Relaxed structures: Pnma Ca2SiO4(010) on Pnma Ca2GeO4(010)

1 cell of Ca2SiO4(010) on 1 of Ca2GeO4(010), with [001] along [001]; the film is strained by +3.2% and +1.6% in the plane and −1.9% along its normal. The learned potential PET-MAD placed the film on the substrate, for up to three pairs of terminations. DFT then relaxed up to 6 Å on each side of the interface, with the rest of the substrate held and the rest of the film rigid, and the same atoms of each slab alone.

The interface (48 Ca, 12 Ge, 96 O and 12 Si atoms), relaxed in r2SCAN+rVV10:
168
Lattice="5.2371 0 0 0 11.3542 0 0 0 53.76" pbc="T T F"
O 3.812 9.83 7.118
Ca 4.988 0.56 7.163
O 4.711 2.891 7.575
O 4.401 6.026 8.323
O 1.135 10.409 8.418
Ge 5.043 4.382 8.534
Ca 5.108 8.162 8.54
Ge 2.886 10.291 8.525
O 1.52 4.49 8.696
O 3.558 0.561 8.797
Ca 2.704 2.634 8.934
O 3.619 9.378 9.866
O 4.139 3.944 10.05
Ca 2.712 5.812 10.021
Ca 5.197 11.231 10.322
O 1.077 7.643 10.491
O 1.396 1.783 10.576
O 3.982 1.031 11.925
Ge 2.241 1.061 11.947
Ca 5.233 3.231 11.924
O 1.18 5.205 11.862
Ge 0.38 6.785 11.885
O 3.871 6.766 11.897
Ca 2.645 8.812 11.958
O 1.508 10.787 11.957
O 1.487 1.864 13.317
O 1.132 7.541 13.317
Ca 0 0 13.61
Ca 2.619 5.677 13.61
O 4.105 3.813 13.902
O 3.75 9.49 13.902
O 3.729 0.528 15.302
Ca 2.577 2.505 15.302
O 1.386 4.622 15.302
Ge 4.877 4.583 15.302
O 4.126 6.205 15.302
Ca 0.042 8.182 15.302
O 1.232 10.299 15.302
Ge 2.979 10.26 15.302
O 4.105 3.813 16.702
O 3.75 9.49 16.702
Ca 0 0 16.994
Ca 2.619 5.677 16.994
O 1.487 1.864 17.287
O 1.132 7.541 17.287
Ge 2.258 1.094 18.687
O 4.005 1.055 18.687
Ca 5.195 3.172 18.687
O 1.111 5.149 18.687
O 3.851 6.732 18.687
Ge 0.36 6.771 18.687
Ca 2.66 8.849 18.687
O 1.508 10.826 18.687
O 1.487 1.864 20.087
O 1.132 7.541 20.087
Ca 0 0 20.379
Ca 2.619 5.677 20.379
O 4.105 3.813 20.671
O 3.75 9.49 20.671
O 3.727 0.527 22.061
Ca 2.579 2.507 22.062
O 1.382 4.623 22.062
Ge 4.876 4.583 22.067
O 4.129 6.204 22.061
Ca 0.039 8.184 22.062
O 1.236 10.3 22.062
Ge 2.98 10.26 22.067
O 4.103 3.818 23.464
O 3.753 9.495 23.464
Ca 5.236 0.01 23.741
Ca 2.62 5.686 23.741
O 1.486 1.867 24.036
O 1.133 7.544 24.036
Ge 2.259 1.09 25.427
O 4.003 1.055 25.439
Ca 5.197 3.176 25.449
O 1.111 5.15 25.414
O 3.852 6.732 25.439
Ge 0.36 6.768 25.426
Ca 2.659 8.853 25.449
O 1.508 10.826 25.413
O 1.485 1.861 26.82
O 1.133 7.538 26.82
Ca 2.6 5.644 27.106
Ca 0.018 11.32 27.106
O 4.16 3.857 27.452
O 3.696 9.534 27.452
O 3.673 0.441 28.744
O 4.183 6.119 28.744
Ca 2.601 2.496 28.776
O 1.247 4.617 28.766
Si 4.849 4.597 28.757
Ca 0.018 8.174 28.776
O 1.372 10.294 28.766
Si 3.007 10.274 28.757
O 4.156 3.867 30.066
O 3.7 9.544 30.066
Ca 0.002 0.015 30.398
Ca 2.617 5.693 30.398
O 1.542 1.829 30.749
O 1.076 7.507 30.748
O 3.871 1.07 32.048
O 3.984 6.748 32.048
Si 2.235 1.091 32.052
Ca 5.219 3.198 32.052
O 1.055 5.25 32.051
Si 0.383 6.769 32.052
Ca 2.636 8.876 32.053
O 1.563 10.926 32.052
O 1.547 1.833 33.354
O 1.072 7.511 33.354
Ca 5.236 0.01 33.699
Ca 2.618 5.688 33.697
O 4.164 3.864 34.041
O 3.691 9.54 34.043
O 1.257 4.621 35.349
O 3.671 0.435 35.352
Ca 2.595 2.497 35.351
Si 4.857 4.595 35.351
O 4.183 6.113 35.351
Ca 0.019 8.172 35.351
O 1.36 10.293 35.351
Si 2.997 10.271 35.352
O 4.166 3.865 36.663
O 3.689 9.543 36.664
Ca 0 0.009 37.005
Ca 2.618 5.687 37.005
O 1.549 1.833 37.347
O 1.072 7.511 37.345
Si 2.24 1.102 38.658
O 3.876 1.076 38.66
Ca 5.215 3.201 38.658
O 1.052 5.263 38.657
Si 0.379 6.782 38.657
O 3.979 6.76 38.658
Ca 2.643 8.88 38.659
O 1.564 10.939 38.658
O 1.547 1.833 39.968
O 1.072 7.511 39.967
Ca 5.236 0.01 40.312
Ca 2.618 5.688 40.31
O 4.164 3.864 40.655
O 3.691 9.54 40.656
Ca 2.657 2.435 41.95
Si 4.831 4.652 41.932
O 4.173 6.178 41.917
Ca 0.006 8.216 41.931
O 3.726 0.385 42.01
O 1.224 4.684 41.96
O 1.375 10.26 41.991
Si 3.011 10.255 41.991
O 4.075 3.962 43.218
O 3.628 9.442 43.301
Ca 2.583 5.789 43.529
O 1.534 1.751 43.804
Ca 0.076 11.275 43.809
O 0.916 7.599 44.051
Ca 0.079 3.075 44.887
O 3.998 1.278 44.962
O 0.928 5.179 45.064
Si 2.405 1.351 45.197
Ca 2.427 8.95 45.242
Si 0.308 6.698 45.303
O 3.904 6.591 45.403
O 1.824 11.173 45.483
O 2.088 2.687 46.157
Ca 2.404 5.189 46.647
O 1.143 7.179 46.616

The strained slab of Pnma Ca2SiO4(010) alone (24 Ca, 48 O and 12 Si atoms), relaxed in r2SCAN+rVV10:
84
Lattice="5.2371 0 0 0 11.3542 0 0 0 33.6" pbc="T T F"
Ca 5.019 0.516 7.155
O 3.767 9.877 7.189
O 4.701 3.015 7.651
O 4.438 5.881 8.325
O 1.287 10.464 8.397
Si 2.928 10.355 8.502
Si 5.021 4.349 8.613
Ca 5.043 8.099 8.569
O 3.552 0.52 8.738
O 1.38 4.422 8.844
Ca 2.697 2.63 8.91
O 3.534 9.455 9.754
O 4.151 3.951 10.005
Ca 2.695 5.78 9.993
Ca 5.208 11.27 10.27
O 1.008 7.604 10.504
O 1.464 1.735 10.584
O 3.846 1.01 11.843
O 1.109 5.307 11.797
Si 0.392 6.792 11.815
O 3.991 6.787 11.817
Si 2.214 1.042 11.872
Ca 0.037 3.259 11.859
Ca 2.626 8.837 11.879
O 1.548 10.872 11.888
O 1.547 1.833 13.149
O 1.072 7.511 13.149
Ca 5.236 0.011 13.493
Ca 2.618 5.689 13.492
O 4.163 3.864 13.836
O 3.691 9.541 13.838
O 3.671 0.435 15.146
Ca 2.595 2.497 15.146
O 1.257 4.621 15.144
Si 4.857 4.595 15.146
O 4.182 6.114 15.146
Ca 0.019 8.172 15.146
O 1.36 10.294 15.146
Si 2.997 10.271 15.147
O 4.166 3.865 16.458
O 3.689 9.543 16.459
Ca 0 0.01 16.8
Ca 2.618 5.688 16.8
O 1.548 1.833 17.142
O 1.071 7.511 17.14
Si 2.239 1.103 18.453
O 3.876 1.076 18.454
Ca 5.215 3.201 18.453
O 1.052 5.263 18.452
Si 0.379 6.782 18.452
O 3.979 6.761 18.453
Ca 2.643 8.881 18.454
O 1.564 10.939 18.453
O 1.547 1.833 19.763
O 1.072 7.511 19.762
Ca 5.236 0.011 20.107
Ca 2.618 5.689 20.105
O 4.163 3.864 20.45
O 3.691 9.541 20.451
Ca 2.657 2.435 21.744
Si 4.831 4.653 21.727
O 4.172 6.179 21.711
Ca 0.006 8.216 21.725
O 3.726 0.386 21.805
O 1.224 4.684 21.755
O 1.375 10.26 21.786
Si 3.011 10.255 21.786
O 4.075 3.962 23.012
O 3.628 9.443 23.096
Ca 2.583 5.79 23.324
O 1.534 1.751 23.599
Ca 0.076 11.275 23.604
O 0.916 7.599 23.846
Ca 0.078 3.076 24.682
O 3.998 1.279 24.757
O 0.928 5.179 24.859
Si 2.405 1.351 24.992
Ca 2.427 8.95 25.037
Si 0.307 6.699 25.098
O 3.904 6.591 25.198
O 1.824 11.174 25.278
O 2.088 2.688 25.952
Ca 2.404 5.189 26.442
O 1.143 7.18 26.41
